Relaxed structures from a DFT study of the gas-phase reaction Hf(N(CH3)2)3Cp + cyclo[NHSiH2NHSiH2] → Hf(cyclo[NSiH2NHSiH2])(N(CH3)2)3 + CpH; second reactant: a molecular model of a silazane ring of two Si, surface modeled: silicon nitride

They can include metastable forms and fragments. Learned potentials proposed many of the starting structures.

A free molecule (6 C, 23 H, 1 Hf, 5 N and 2 Si atoms, singlet), relaxed in ωB97X-D3(BJ):
37
pbc="F F F"
Hf -0.068 -0.077 0.269
C -0.587 2.253 2.394
H -0.064 2.355 3.366
H -0.874 3.274 2.068
H -1.512 1.683 2.572
N 0.234 1.584 1.411
C 1.467 2.288 1.111
H 2.115 2.391 2.003
H 1.283 3.302 0.705
H 2.053 1.741 0.348
C -2.515 -2.035 1.03
H -3.107 -2.532 0.235
H -3.187 -1.894 1.9
H -1.715 -2.727 1.336
N -1.95 -0.786 0.58
C -2.94 0.18 0.138
H -2.449 1.118 -0.196
H -3.539 -0.19 -0.717
H -3.64 0.466 0.947
C 1.218 -2.677 -0.089
H 1.059 -3.562 0.559
H 2.094 -2.88 -0.733
H 0.339 -2.605 -0.759
N 1.372 -1.455 0.681
C 2.519 -1.464 1.559
H 2.586 -0.512 2.109
H 3.466 -1.602 1
H 2.458 -2.28 2.307
N 0.158 0.404 -1.729
Si -0.774 1.071 -3.026
H -1.941 0.249 -3.455
H -1.301 2.445 -2.776
N 0.618 0.978 -4.054
H 0.801 1.195 -5.016
Si 1.546 0.293 -2.759
H 2.051 -1.088 -3.001
H 2.721 1.098 -2.316
